Relaxed structures from a DFT study of these cases:
- Ti on In's site with added H near the interface of amorphous HfO2 on amorphous In2O3
- Ti on In's site near the interface of amorphous HfO2 on amorphous In2O3

They can include metastable forms and reference structures, such as a clean host or a free molecule. Learned potentials proposed many of the starting structures, and made any amorphous part.

A periodic cell (Hf40In51O158Ti, charge +2, net moment 1 μB), relaxed in HSE06:
250
Lattice="11 0 0 0 11 0 0 0 26.2338" pbc="T T T"
O 10.867 9.512 0.047
Hf 5.554 5.514 0.348
O 9.511 7.187 0.316
Hf 7.711 8.135 0.263
O 5.783 9.461 0.32
O 10.986 4.547 0.409
In 9.835 0.255 0.628
O 1.058 0.863 0.577
In 1.77 5.687 0.606
O 3.852 6.455 0.56
O 7.745 0.855 0.744
O 2.721 3.677 1.005
O 2.726 9.714 1.12
In 5.75 0.345 1.421
In 0.77 2.904 1.408
In 4.215 8.32 1.369
O 3.805 1.286 1.624
O 6.535 7.126 1.661
O 8.632 9.335 1.739
O 9.921 1.973 1.913
In 10.706 8.354 1.926
In 7.962 2.838 2.032
O 5.602 4.611 2.116
O 1.469 7.244 2.098
In 2.128 0.178 2.464
O 6.142 2.025 2.652
In 4.231 3.081 2.7
O 1.005 4.763 2.901
O 8.309 4.654 3.103
O 0.225 10.192 3.105
O 1.373 1.971 3.297
O 5.684 10.228 3.307
In 6.606 5.907 3.425
O 4.197 7.614 3.362
In 7.494 9.184 3.415
In 10.183 5.373 3.639
In 2.378 6.48 3.783
O 10.01 7.471 3.773
In 10.331 1.452 3.933
O 8.295 1.954 4.108
O 3.514 4.521 4.164
O 2.704 10.589 4.527
In 6.384 0.963 4.586
In 1.602 3.632 4.638
O 7.167 7.546 4.551
O 4.404 2.013 4.665
O 10.458 3.446 4.829
In 4.239 9.081 4.858
In 0.819 9.61 5.046
O 7.879 10.387 5.068
O 2.259 8.07 5.315
O 6.425 4.977 5.379
In 8.318 3.593 5.452
O 1.299 5.614 5.55
O 10.747 0.495 5.712
O 9.213 5.521 5.69
In 8.965 7.553 5.695
In 4.796 3.723 5.809
In 3.258 0.9 6.138
O 6.759 2.382 6.235
O 5.129 10.71 6.226
O 1.904 2.585 6.409
O 10.377 8.92 6.489
O 4.679 7.938 6.646
In 9.044 10.601 6.709
In 10.779 4.956 6.964
In 6.059 6.339 7.005
In 2.64 6.73 6.978
O 4.207 5.239 7.199
O 7.532 7.904 7.272
In 0.394 1.663 7.499
O 4.268 2.378 7.492
O 9.694 3.15 7.492
O 1.972 10.94 7.617
In 5.758 9.381 7.849
In 6.082 1.419 7.91
O 1.562 5.016 8.124
O 10.091 6.45 8.287
O 7.507 10.798 8.259
O 10.264 0.144 8.369
In 2.991 3.642 8.531
In 0.484 9.298 8.541
O 7.246 5.282 8.598
O 1.729 7.679 8.566
O 4.818 0.031 9.064
In 8.33 7.193 9.089
O 1.519 2.223 9.345
O 5.797 7.905 9.323
In 8.74 3.585 9.36
In 2.702 0.421 9.586
O 6.682 2.475 9.601
In 0.706 6.078 9.688
O 9.656 8.908 9.667
In 8.933 10.946 9.98
O 4.046 4.314 10.147
In 6.034 4.508 10.13
O 10.428 4.456 10.129
O 1.442 10.001 10.374
O 9.408 1.899 10.633
In 5.519 0.868 10.894
In 0.398 2.911 11.112
O 7.86 7.412 11.116
Ti 5.466 7.882 11.095
O 3.582 1.295 11.288
O 7.774 4.322 11.33
O 3.653 7.508 11.259
O 0.509 7.186 11.423
O 5.762 9.732 11.396
O 1.681 4.777 11.546
O 5.699 6.028 11.626
In 9.706 8.278 11.758
In 1.985 8.663 11.831
In 3.643 5.394 11.982
O 8.886 10.233 11.987
O 6.908 1.081 12.29
In 8.3 2.641 12.434
In 7.622 5.982 12.677
O 1.001 1.67 12.756
O 10.212 3.704 12.902
In 0.203 5.524 12.917
In 3.017 2.268 13.069
O 4.47 3.704 13.086
O 5.898 8.435 13.092
O 0.188 9.065 13.242
In 7.087 10.202 13.235
O 9.479 6.82 13.333
O 3.128 9.133 13.487
In 10.182 10.808 13.605
O 9.25 1.573 14.006
O 3.856 6.119 14.079
O 7.151 3.3 14.172
O 1.59 3.955 14.219
O 6.688 5.872 14.501
O 3.661 0.989 14.575
Hf 0.126 2.641 14.56
O 8.786 9.371 14.61
Hf 4.372 8.067 14.727
Hf 5.424 4.212 14.81
O 0.729 6.401 14.755
In 2.198 10.458 14.765
O 6.868 0.279 15.099
O 0.473 0.545 15.135
Hf 10.423 7.954 15.147
Hf 2.406 5.457 15.503
O 6.144 8.345 15.577
Hf 7.943 2.145 15.65
O 9.651 3.551 15.68
O 1.16 8.861 15.689
O 3.594 3.831 15.906
O 3.791 9.736 16.07
Hf 4.897 0.608 16.208
O 9.133 6.451 16.188
O 5.89 2.544 16.276
O 3.31 7.18 16.296
Hf 7.093 6.787 16.397
Hf 8.055 9.997 16.502
O 9.153 0.728 16.584
O 0.929 2.465 16.566
O 5.691 5.298 16.672
O 9.903 9.058 16.9
Hf 9.35 4.706 17.284
Hf 0.102 0.845 17.419
O 1.774 5.047 17.37
Hf 2.265 8.567 17.357
O 8.012 3.189 17.495
O 6.259 10.737 17.464
O 3.605 1.123 17.614
Hf 2.578 3.121 17.656
O 7.52 8.347 17.657
O 1.371 10.375 17.946
Hf 6.234 3.968 18.025
O 0.718 7.456 18.096
O 7.618 5.6 18.234
O 4.404 3.392 18.565
O 10.608 4.458 18.753
O 8.521 10.258 18.812
O 1.484 1.688 18.942
Hf 10.074 8.604 18.928
O 10.055 1.572 19.029
Hf 6.562 9.654 19.116
O 3.163 9.055 19.17
Hf 1.222 5.817 19.343
Hf 2.904 0.148 19.409
O 5.796 7.857 19.45
O 2.131 3.892 19.631
O 3.139 6.281 19.594
O 8.987 7.266 19.877
O 4.956 10.718 19.91
Hf 0.222 2.943 20.136
O 6.112 4.471 20.084
Hf 7.112 6.408 20.235
O 10.522 9.961 20.326
Hf 8.942 0.564 20.43
Hf 4.09 3.655 20.537
Hf 4 7.686 20.535
O 7.209 1.791 20.608
O 0.417 7.491 20.57
O 3.655 1.686 20.795
O 7.195 10.233 21.048
O 0.279 4.929 21.151
O 1.942 10.735 21.235
O 9.596 2.453 21.34
O 8.424 5.135 21.274
Hf 5.633 0.762 21.535
O 5.445 6.648 21.531
Hf 7.435 3.49 21.842
Hf 9.877 6.543 21.849
Hf 0.844 9.103 21.787
O 1.099 2.476 21.984
O 3.195 4.703 21.981
O 7.789 7.559 22.028
O 5.371 2.844 22.137
O 2.741 8.074 22.059
O 9.297 0.118 22.389
O 9.991 8.515 22.663
O 4.263 10.937 22.748
Hf 2.493 1.085 22.823
Hf 8.029 9.552 22.905
Hf 1.316 4.458 22.994
O 0.672 6.481 23.136
O 6.443 4.789 23.195
Hf 10.238 1.77 23.277
Hf 6.436 6.813 23.399
O 6.78 0.31 23.529
O 8.212 2.768 23.512
Hf 4.421 4.403 23.632
O 6.136 8.844 23.638
O 0.831 0.583 23.811
O 3.015 2.819 23.83
O 9.268 6.25 23.931
O 1.122 9.025 23.869
O 10.765 3.64 23.982
O 4.529 6.441 23.998
Hf 2.585 7.306 24.034
O 2.481 5.222 24.486
Hf 5.013 10.309 24.555
Hf 10.443 7.866 24.72
O 8.556 8.995 24.821
O 3.151 0.456 24.883
O 3.487 8.929 24.943
O 9.376 1.116 25.019
Hf 7.448 1.75 25.103
In 9.427 4.681 25.304
O 6.864 6.578 25.428
O 4.989 3.9 25.524
O 5.503 1.116 25.612
O 1.229 7.301 25.609
Hf 1.757 10.148 25.552
In 3.577 2.254 25.896
O 7.884 3.56 26.195

A periodic cell (Hf40In51O158Ti, charge +1), relaxed in HSE06:
250
Lattice="11 0 0 0 11 0 0 0 26.2338" pbc="T T T"
O 10.873 9.507 0.038
O 9.521 7.178 0.308
Hf 7.721 8.123 0.254
O 5.783 9.452 0.314
O 10.997 4.551 0.404
Hf 5.572 5.506 0.358
In 9.839 0.251 0.622
O 1.058 0.862 0.573
In 1.787 5.688 0.587
O 3.872 6.45 0.557
O 7.746 0.853 0.738
O 2.725 3.675 1.004
O 2.727 9.713 1.107
In 5.75 0.343 1.413
In 0.772 2.908 1.413
In 4.211 8.318 1.369
O 3.804 1.284 1.618
O 6.557 7.107 1.651
O 8.646 9.339 1.717
O 9.922 1.972 1.905
In 10.723 8.349 1.919
In 7.962 2.842 2.037
O 5.602 4.614 2.132
O 1.492 7.242 2.089
In 2.126 0.175 2.456
O 6.137 2.027 2.637
In 4.224 3.081 2.7
O 1.009 4.766 2.902
O 8.304 4.66 3.111
O 0.232 10.185 3.105
O 1.375 1.971 3.295
O 5.698 10.23 3.288
In 6.602 5.918 3.44
O 4.209 7.619 3.364
In 7.517 9.204 3.4
In 10.186 5.372 3.645
In 2.381 6.481 3.787
O 10.017 7.469 3.759
In 10.325 1.448 3.929
O 8.29 1.962 4.094
O 3.506 4.535 4.166
O 7.181 7.569 4.528
O 2.713 10.591 4.518
In 6.382 0.967 4.575
In 1.592 3.637 4.647
O 4.403 2.035 4.655
O 10.45 3.439 4.8
In 4.257 9.086 4.866
O 7.906 10.407 5.044
In 0.832 9.624 5.059
O 2.267 8.07 5.312
O 6.428 5.014 5.405
In 8.331 3.6 5.454
O 1.286 5.617 5.559
O 10.741 0.496 5.709
O 9.235 5.524 5.695
In 8.965 7.554 5.685
In 4.802 3.75 5.801
In 3.267 0.908 6.13
O 6.759 2.4 6.211
O 5.145 10.718 6.188
O 1.897 2.581 6.404
O 10.385 8.917 6.485
O 4.676 7.957 6.665
In 9.042 10.591 6.711
In 10.776 4.982 7.01
In 2.637 6.741 6.986
In 6.05 6.355 7.078
O 4.201 5.253 7.207
O 7.558 7.906 7.254
In 0.392 1.657 7.501
O 4.272 2.406 7.467
O 9.696 3.156 7.477
O 1.957 10.939 7.589
In 6.079 1.424 7.87
In 5.753 9.371 7.899
O 1.576 5.033 8.136
O 7.498 10.803 8.237
O 10.088 6.472 8.332
O 10.253 0.142 8.377
In 3.004 3.654 8.539
O 7.269 5.255 8.61
O 1.729 7.69 8.573
In 0.458 9.289 8.559
O 4.782 0.035 8.96
In 8.297 7.21 9.112
O 1.54 2.22 9.341
O 5.878 7.802 9.295
In 8.739 3.581 9.358
In 2.708 0.406 9.556
O 6.683 2.462 9.58
In 0.723 6.085 9.721
O 9.634 8.914 9.683
In 8.899 10.934 9.992
O 10.463 4.427 10.075
O 4.059 4.309 10.162
In 6.047 4.519 10.16
O 1.442 10.005 10.373
O 9.394 1.893 10.627
In 5.601 0.811 10.804
In 0.407 2.919 11.109
Ti 5.563 7.977 11.141
O 6.067 9.784 11.134
O 3.656 1.213 11.244
O 7.865 7.421 11.16
O 7.794 4.335 11.335
O 3.733 7.598 11.253
O 0.517 7.226 11.437
O 1.703 4.853 11.531
O 5.718 6.042 11.64
In 9.708 8.292 11.786
In 2.014 8.676 11.834
In 3.675 5.448 11.983
O 8.886 10.251 12.009
O 6.845 1.118 12.343
In 8.281 2.638 12.425
O 1.099 1.752 12.741
In 7.606 6.004 12.723
O 10.225 3.704 12.868
In 0.227 5.528 12.949
In 3.125 2.21 12.988
O 4.469 3.726 13.088
In 6.994 10.147 13.144
O 5.859 8.359 13.165
O 9.495 6.806 13.35
O 0.163 9.078 13.282
O 3.124 9.106 13.513
In 10.088 10.781 13.688
O 9.258 1.607 13.993
O 3.923 6.107 14.112
O 7.148 3.355 14.168
O 1.53 4.057 14.254
Hf 0.153 2.655 14.532
O 3.668 0.988 14.563
O 6.723 5.905 14.582
O 8.732 9.329 14.609
Hf 4.486 8.078 14.705
Hf 5.409 4.253 14.823
O 0.763 6.469 14.755
In 2.206 10.449 14.768
O 6.849 0.284 15.088
O 0.475 0.551 15.102
Hf 10.438 7.972 15.142
Hf 2.417 5.5 15.519
Hf 7.933 2.164 15.623
O 9.667 3.566 15.661
O 1.172 8.87 15.701
O 6.184 8.387 15.786
O 3.585 3.849 15.91
O 3.824 9.757 16.049
Hf 4.9 0.599 16.191
O 9.177 6.476 16.234
O 5.89 2.564 16.273
O 3.33 7.201 16.309
O 9.131 0.737 16.541
Hf 7.118 6.788 16.458
Hf 8.019 10.004 16.476
O 0.93 2.448 16.557
O 5.686 5.31 16.71
O 9.953 9.207 16.853
Hf 9.376 4.696 17.273
Hf 0.094 0.818 17.388
O 1.753 5.058 17.372
Hf 2.254 8.552 17.357
O 8.022 3.192 17.476
O 6.237 10.698 17.465
O 3.633 1.147 17.617
Hf 2.571 3.13 17.645
O 7.752 8.332 17.763
O 1.447 10.418 17.89
Hf 6.236 3.956 18.023
O 0.662 7.485 18.109
O 7.633 5.582 18.251
O 4.396 3.41 18.566
O 10.608 4.444 18.764
Hf 9.914 8.596 18.823
O 8.479 10.339 18.798
O 1.487 1.692 18.934
O 10.068 1.557 19.018
Hf 6.558 9.659 19.127
O 3.158 9.059 19.17
Hf 2.904 0.154 19.378
Hf 1.2 5.828 19.353
O 5.811 7.837 19.394
O 2.128 3.898 19.635
O 3.123 6.293 19.577
O 9.015 7.199 19.91
O 4.956 10.709 19.918
Hf 0.23 2.931 20.129
O 6.115 4.455 20.093
Hf 7.12 6.39 20.232
O 10.482 9.893 20.252
Hf 8.948 0.566 20.42
Hf 4.082 3.648 20.534
Hf 4.001 7.689 20.51
O 7.207 1.781 20.61
O 0.458 7.424 20.622
O 3.655 1.682 20.794
O 7.193 10.222 21.054
O 0.272 4.899 21.17
O 1.914 10.74 21.214
O 9.6 2.439 21.335
O 8.415 5.117 21.291
Hf 5.631 0.755 21.541
O 5.451 6.662 21.51
Hf 0.826 9.085 21.736
Hf 7.424 3.479 21.844
Hf 9.888 6.516 21.844
O 1.098 2.461 21.988
O 3.195 4.701 21.985
O 7.787 7.557 22.027
O 2.752 8.074 22.041
O 5.367 2.831 22.149
O 9.324 0.093 22.374
O 9.996 8.496 22.649
O 4.259 10.922 22.743
Hf 2.487 1.067 22.813
Hf 8.04 9.537 22.897
Hf 1.32 4.438 23.004
O 6.433 4.786 23.192
O 0.673 6.454 23.167
Hf 10.239 1.757 23.272
Hf 6.43 6.81 23.388
O 6.782 0.308 23.522
O 8.215 2.763 23.512
Hf 4.419 4.396 23.637
O 6.143 8.84 23.64
O 0.834 0.58 23.824
O 3.005 2.812 23.827
O 1.123 9.019 23.838
O 9.268 6.24 23.932
O 10.768 3.62 23.991
O 4.522 6.44 23.972
Hf 2.586 7.304 24.009
O 2.488 5.215 24.497
Hf 5.015 10.3 24.552
Hf 10.455 7.853 24.705
O 8.568 8.984 24.811
O 3.154 0.448 24.878
O 3.487 8.924 24.926
O 9.371 1.099 25.01
Hf 7.447 1.744 25.1
In 9.432 4.676 25.305
O 6.862 6.574 25.416
O 4.991 3.895 25.528
Hf 1.755 10.135 25.532
O 5.503 1.111 25.605
O 1.248 7.32 25.607
In 3.571 2.247 25.893
O 7.885 3.56 26.196

A periodic cell (Hf40In51O158Ti, net moment 1 μB), relaxed in HSE06:
250
Lattice="11 0 0 0 11 0 0 0 26.2338" pbc="T T T"
O 10.876 9.5 0.031
Hf 5.519 5.538 0.337
O 9.512 7.174 0.299
Hf 7.716 8.129 0.252
O 5.792 9.469 0.276
O 10.997 4.546 0.393
In 9.845 0.248 0.618
O 1.064 0.856 0.561
O 3.828 6.489 0.555
O 7.752 0.833 0.718
In 1.759 5.707 0.659
O 2.722 3.684 0.991
O 2.753 9.714 1.103
In 5.755 0.357 1.396
In 0.774 2.903 1.399
In 4.26 8.334 1.413
O 3.805 1.293 1.604
O 6.481 7.167 1.639
O 8.642 9.327 1.714
O 9.916 1.975 1.888
In 10.705 8.369 1.937
In 7.968 2.878 2.026
O 5.585 4.641 2.102
O 1.475 7.28 2.117
In 2.133 0.177 2.454
O 6.145 2.05 2.604
In 4.227 3.093 2.689
O 1.017 4.792 2.881
O 8.319 4.748 2.959
O 0.218 10.211 3.095
O 5.688 10.239 3.248
O 1.371 1.981 3.276
In 6.607 5.924 3.419
O 4.2 7.621 3.392
In 7.503 9.217 3.403
In 10.173 5.376 3.624
In 2.37 6.505 3.812
O 10.015 7.478 3.766
In 10.312 1.46 3.917
O 8.282 2.035 4.086
O 3.51 4.533 4.158
O 7.172 7.573 4.522
O 2.701 10.601 4.504
In 6.384 0.99 4.557
O 4.416 2.029 4.639
In 1.596 3.645 4.632
O 10.455 3.458 4.772
In 4.239 9.09 4.889
O 7.908 10.457 5.011
In 0.818 9.645 5.061
O 2.254 8.093 5.336
O 6.446 4.995 5.379
In 8.356 3.581 5.542
O 1.303 5.623 5.56
O 10.725 0.515 5.703
O 9.232 5.527 5.68
In 8.963 7.56 5.683
In 4.805 3.744 5.794
In 3.268 0.908 6.125
O 6.757 2.386 6.225
O 5.128 10.692 6.177
O 1.899 2.584 6.39
O 10.371 8.932 6.489
O 4.665 7.935 6.683
In 9.025 10.602 6.709
In 10.789 5.008 6.998
In 6.062 6.34 7.046
In 2.657 6.753 7.004
O 4.212 5.237 7.209
O 7.544 7.91 7.25
In 0.397 1.662 7.495
O 4.271 2.396 7.464
O 9.687 3.181 7.463
O 1.95 10.942 7.588
In 6.08 1.425 7.89
In 5.746 9.367 7.899
O 1.58 5.04 8.141
O 7.492 10.797 8.249
O 10.083 6.478 8.33
O 10.25 0.156 8.378
In 3.013 3.658 8.534
In 0.461 9.303 8.55
O 7.275 5.263 8.611
O 1.73 7.697 8.591
O 4.777 0.034 8.972
In 8.291 7.226 9.111
O 1.54 2.228 9.344
O 5.883 7.819 9.322
In 8.743 3.599 9.363
In 2.707 0.413 9.557
O 6.679 2.47 9.6
In 0.718 6.096 9.718
O 9.639 8.917 9.69
In 8.899 10.945 9.991
O 10.462 4.442 10.096
O 4.06 4.311 10.168
In 6.05 4.529 10.159
O 1.439 10.014 10.382
O 9.4 1.907 10.639
In 5.595 0.824 10.814
In 0.41 2.918 11.11
Ti 5.561 7.978 11.149
O 7.863 7.433 11.168
O 6.017 9.79 11.183
O 3.647 1.214 11.26
O 3.73 7.585 11.264
O 7.794 4.347 11.352
O 0.522 7.221 11.45
O 1.705 4.839 11.551
O 5.716 6.04 11.654
In 9.713 8.296 11.783
In 2.022 8.677 11.825
In 3.676 5.442 11.984
O 8.88 10.251 12.015
O 6.845 1.121 12.357
In 8.28 2.642 12.426
In 7.604 6.017 12.729
O 1.089 1.743 12.754
O 10.226 3.705 12.884
In 0.224 5.529 12.947
In 3.116 2.211 12.996
O 4.468 3.721 13.101
In 6.988 10.146 13.147
O 5.875 8.339 13.194
O 0.165 9.079 13.294
O 9.497 6.815 13.358
O 3.127 9.094 13.519
In 10.085 10.782 13.685
O 9.254 1.607 14.001
O 3.933 6.096 14.126
O 7.146 3.352 14.179
O 1.537 4.044 14.267
Hf 0.153 2.651 14.535
O 3.661 0.984 14.573
O 6.733 5.9 14.595
O 8.732 9.327 14.62
Hf 4.49 8.069 14.709
Hf 5.41 4.253 14.827
O 0.763 6.46 14.76
In 2.203 10.439 14.765
O 6.846 0.28 15.098
O 0.472 0.541 15.112
Hf 10.441 7.97 15.14
Hf 2.418 5.493 15.522
Hf 7.932 2.16 15.627
O 9.668 3.562 15.67
O 1.177 8.86 15.706
O 6.178 8.38 15.811
O 3.588 3.843 15.919
O 3.823 9.751 16.055
Hf 4.899 0.591 16.192
O 9.182 6.475 16.243
O 5.89 2.558 16.281
O 3.332 7.191 16.319
O 9.13 0.734 16.546
Hf 7.12 6.782 16.465
Hf 8.022 10.001 16.481
O 0.931 2.439 16.563
O 5.685 5.307 16.719
O 9.962 9.212 16.857
Hf 9.377 4.692 17.276
Hf 0.097 0.804 17.384
O 1.754 5.051 17.375
Hf 2.26 8.544 17.361
O 8.024 3.187 17.482
O 6.236 10.69 17.47
O 3.636 1.139 17.622
Hf 2.573 3.121 17.646
O 7.764 8.326 17.769
O 1.453 10.409 17.895
Hf 6.237 3.949 18.024
O 0.664 7.478 18.115
O 7.635 5.576 18.255
O 4.4 3.399 18.567
O 10.612 4.437 18.764
Hf 9.916 8.589 18.822
O 8.48 10.335 18.796
O 1.491 1.681 18.937
O 10.072 1.548 19.014
Hf 6.56 9.649 19.128
O 3.162 9.048 19.177
Hf 2.908 0.143 19.381
Hf 1.204 5.821 19.356
O 5.815 7.826 19.397
O 2.132 3.889 19.632
O 3.126 6.288 19.578
O 9.023 7.188 19.908
O 4.96 10.697 19.921
Hf 0.236 2.921 20.125
O 6.116 4.448 20.094
Hf 7.123 6.383 20.237
O 10.484 9.883 20.252
Hf 8.952 0.559 20.415
Hf 4.087 3.632 20.534
Hf 4.005 7.679 20.52
O 7.21 1.77 20.6
O 0.466 7.415 20.629
O 3.655 1.67 20.794
O 7.198 10.21 21.048
O 0.279 4.893 21.164
O 1.917 10.725 21.213
O 9.604 2.432 21.325
O 8.422 5.106 21.288
Hf 5.639 0.741 21.546
O 5.456 6.655 21.521
Hf 0.831 9.074 21.745
Hf 7.429 3.468 21.836
Hf 9.892 6.509 21.845
O 1.102 2.453 21.981
O 3.203 4.695 21.972
O 7.793 7.549 22.02
O 5.373 2.816 22.143
O 2.755 8.054 22.052
O 9.326 0.086 22.366
O 9.998 8.491 22.65
O 4.258 10.909 22.735
Hf 2.493 1.057 22.811
Hf 8.042 9.53 22.892
Hf 1.323 4.431 23
O 6.44 4.774 23.183
O 0.662 6.441 23.172
Hf 10.244 1.75 23.265
Hf 6.454 6.796 23.398
O 6.782 0.293 23.504
O 8.218 2.739 23.493
Hf 4.421 4.392 23.63
O 6.146 8.826 23.629
O 0.836 0.567 23.809
O 3.009 2.804 23.817
O 1.125 9.003 23.846
O 9.248 6.238 23.924
O 10.766 3.617 23.981
O 4.547 6.429 24.004
Hf 2.59 7.29 24.028
O 2.504 5.207 24.468
Hf 5.019 10.289 24.55
Hf 10.454 7.847 24.712
O 8.562 8.98 24.806
O 3.156 0.444 24.871
O 3.489 8.921 24.913
O 9.382 1.085 24.997
Hf 7.457 1.736 25.097
In 9.433 4.681 25.303
O 6.872 6.56 25.427
O 4.984 3.902 25.523
Hf 1.767 10.126 25.541
O 5.505 1.119 25.582
O 1.241 7.295 25.61
In 3.571 2.248 25.887
O 7.902 3.532 26.163

A periodic cell (HHf40In51O158Ti, charge +2), relaxed in r2SCAN:
251
Lattice="11 0 0 0 11 0 0 0 26.2338" pbc="T T T"
O 10.903 9.518 0.026
Hf 5.409 5.526 0.189
Hf 7.729 8.228 0.233
O 5.853 9.52 0.244
O 9.521 7.215 0.296
O 10.95 4.594 0.41
In 9.823 0.247 0.614
O 1.096 0.86 0.554
O 3.795 6.558 0.594
O 7.729 0.906 0.732
In 1.717 5.754 0.718
O 2.712 3.729 0.982
O 2.808 9.702 1.145
In 5.739 0.392 1.379
In 0.763 2.917 1.362
In 4.376 8.371 1.478
O 3.789 1.316 1.582
O 8.667 9.431 1.696
O 6.553 7.464 1.836
O 9.921 2.001 1.856
In 10.651 8.411 1.942
In 7.948 2.862 1.985
O 5.55 4.715 1.998
O 1.406 7.33 2.184
In 2.144 0.188 2.459
O 6.102 2.092 2.629
In 4.201 3.129 2.656
O 0.991 4.814 2.875
O 8.236 4.677 3.092
O 0.187 10.257 3.107
O 5.61 10.184 3.205
O 1.367 1.993 3.269
In 7.42 9.052 3.333
In 6.496 5.949 3.394
O 4.22 7.526 3.442
In 10.132 5.407 3.611
O 9.826 7.508 3.735
In 2.352 6.485 3.819
In 10.313 1.414 3.873
O 8.272 1.912 4.042
O 3.485 4.523 4.153
In 6.35 0.916 4.519
O 2.665 10.57 4.502
O 4.336 1.975 4.612
In 1.557 3.631 4.628
O 7.017 7.523 4.674
O 10.408 3.454 4.757
In 4.208 9.055 4.884
O 7.851 10.324 4.95
In 0.787 9.622 5.062
O 6.378 4.922 5.306
In 8.264 3.588 5.356
O 2.228 8.075 5.35
O 1.244 5.614 5.545
O 10.724 0.513 5.701
O 9.158 5.527 5.68
In 8.886 7.569 5.72
In 4.758 3.673 5.78
In 3.197 0.886 6.113
O 6.709 2.363 6.162
O 5.07 10.669 6.154
O 1.852 2.598 6.427
O 10.33 8.917 6.486
In 8.995 10.629 6.624
O 4.616 7.899 6.721
In 6.054 6.31 6.888
In 10.724 4.941 6.957
In 2.61 6.716 7.012
O 4.189 5.198 7.191
O 7.454 7.891 7.338
In 0.345 1.628 7.526
O 4.229 2.34 7.459
O 9.657 3.117 7.467
O 1.903 10.91 7.595
In 6.042 1.379 7.842
In 5.723 9.372 7.811
O 7.438 10.786 8.043
O 1.529 5.014 8.117
O 10.049 6.45 8.28
O 10.176 0.112 8.382
In 2.944 3.608 8.496
O 7.195 5.29 8.573
O 1.697 7.68 8.605
In 0.406 9.281 8.559
O 4.757 0.031 9.04
In 8.289 7.166 9.14
In 8.719 3.53 9.347
O 1.497 2.18 9.362
O 6.66 2.45 9.548
In 2.693 0.367 9.584
O 5.833 8.191 9.562
In 0.664 6.065 9.693
O 9.596 8.856 9.713
In 8.8 10.887 9.988
O 10.4 4.422 10.107
In 6 4.472 10.079
O 4.013 4.213 10.155
H 6.523 9.574 10.194
O 1.399 9.977 10.403
O 9.354 1.861 10.646
O 6.865 10.314 10.739
In 5.567 1.017 10.864
In 0.358 2.867 11.117
O 7.836 7.336 11.206
O 3.585 1.183 11.337
O 7.746 4.255 11.302
O 3.635 7.427 11.323
Ti 5.472 7.725 11.281
O 0.485 7.154 11.446
O 1.644 4.717 11.522
O 5.684 5.921 11.642
In 9.685 8.274 11.821
In 1.969 8.632 11.863
In 3.596 5.297 11.998
O 9.042 10.291 12.074
O 6.726 1.198 12.522
In 8.294 2.595 12.461
In 7.702 5.839 12.728
O 0.949 1.588 12.784
O 10.209 3.692 12.907
In 0.221 5.51 12.942
O 5.764 8.69 12.862
In 3.013 2.217 13.081
O 4.496 3.649 13.087
In 7.186 10.255 13.235
O 0.243 9.012 13.298
O 9.496 6.79 13.382
O 3.137 9.099 13.517
In 10.37 10.878 13.544
O 9.278 1.574 14.05
O 3.881 6.092 14.056
O 7.249 3.454 14.211
O 1.625 3.931 14.197
O 6.596 5.991 14.459
O 3.683 0.982 14.601
Hf 0.138 2.654 14.604
O 8.849 9.383 14.631
Hf 4.481 8.065 14.664
Hf 5.431 4.239 14.804
O 0.753 6.385 14.788
In 2.253 10.432 14.822
O 6.928 0.319 15.135
O 0.527 0.549 15.196
Hf 10.46 7.984 15.167
Hf 2.444 5.478 15.511
O 6.253 8.445 15.492
Hf 7.976 2.169 15.664
O 9.695 3.6 15.697
O 1.211 8.841 15.739
O 3.614 3.832 15.899
O 3.877 9.721 16.084
Hf 4.951 0.617 16.21
O 9.138 6.477 16.183
O 5.92 2.575 16.256
O 3.408 7.177 16.271
Hf 7.117 6.835 16.372
Hf 8.09 10.015 16.5
O 9.188 0.757 16.617
O 0.942 2.488 16.594
O 5.728 5.327 16.662
O 9.94 9.066 16.932
Hf 9.373 4.745 17.304
Hf 0.144 0.831 17.432
O 1.831 5.067 17.386
Hf 2.361 8.541 17.373
O 8.05 3.208 17.516
O 6.301 10.771 17.485
O 3.64 1.131 17.61
Hf 2.611 3.119 17.654
O 7.491 8.363 17.652
Hf 6.269 3.997 18.021
O 1.434 10.356 17.953
O 0.79 7.456 18.117
O 7.642 5.632 18.241
O 4.439 3.41 18.548
O 10.644 4.483 18.762
O 8.562 10.245 18.823
Hf 10.159 8.621 18.949
O 10.082 1.583 19.03
O 1.512 1.675 18.952
Hf 6.591 9.66 19.118
O 3.209 9.024 19.214
Hf 2.942 0.138 19.403
Hf 1.274 5.822 19.36
O 5.826 7.861 19.505
O 2.157 3.884 19.629
O 3.213 6.244 19.625
O 9.054 7.266 19.855
O 4.983 10.74 19.888
Hf 0.247 2.949 20.131
O 6.143 4.495 20.084
Hf 7.149 6.424 20.235
O 10.572 9.985 20.347
Hf 8.959 0.577 20.414
Hf 4.113 3.671 20.517
O 7.227 1.799 20.571
O 0.485 7.506 20.603
Hf 4.049 7.652 20.597
O 3.676 1.702 20.785
O 7.208 10.244 21.043
O 0.323 4.954 21.16
O 1.995 10.721 21.231
O 9.598 2.497 21.327
O 8.461 5.151 21.277
Hf 5.646 0.777 21.518
O 5.497 6.624 21.618
Hf 7.488 3.486 21.811
Hf 9.902 6.565 21.845
Hf 0.891 9.116 21.815
O 1.106 2.479 21.978
O 3.217 4.721 21.967
O 7.831 7.595 21.985
O 5.4 2.863 22.125
O 2.779 8.012 22.122
O 9.306 0.145 22.371
O 10.026 8.545 22.669
O 4.286 10.919 22.718
Hf 2.504 1.073 22.814
Hf 8.052 9.57 22.885
Hf 1.327 4.463 23.008
O 6.521 4.756 23.233
O 0.576 6.452 23.236
Hf 10.252 1.78 23.268
Hf 6.614 6.764 23.45
O 6.798 0.306 23.5
O 8.235 2.758 23.487
Hf 4.469 4.394 23.575
O 6.196 8.8 23.662
O 0.828 0.563 23.767
O 3.016 2.824 23.802
O 9.096 6.311 23.904
O 1.181 9.007 23.887
O 10.765 3.658 23.989
Hf 2.663 7.298 24.104
O 4.677 6.377 24.17
O 2.532 5.235 24.453
Hf 5.057 10.302 24.528
Hf 10.473 7.883 24.722
O 3.153 0.43 24.849
O 8.604 9.061 24.817
O 9.381 1.118 25.006
O 3.558 8.915 24.953
Hf 7.447 1.767 25.076
In 9.395 4.731 25.285
O 4.964 3.852 25.48
O 5.496 1.136 25.559
O 6.896 6.59 25.557
O 1.268 7.328 25.64
Hf 1.814 10.106 25.59
In 3.532 2.247 25.862
O 7.869 3.57 26.147
